Relaxed crystal structures

Gd2Pt2BiSb (P-4m2), relaxed in r2SCAN:
{"group": "P-4m2", "cell": {"a": 4.727, "c": 6.688}, "sites": [["Sb", "1a", 0, 0, 0], ["Bi", "1c", 0.5, 0.5, 0.5], ["Gd", "1b", 0.5, 0.5, 0], ["Gd", "1d", 0, 0, 0.5], ["Pt", "2g", 0, 0.5, 0.2412]]}
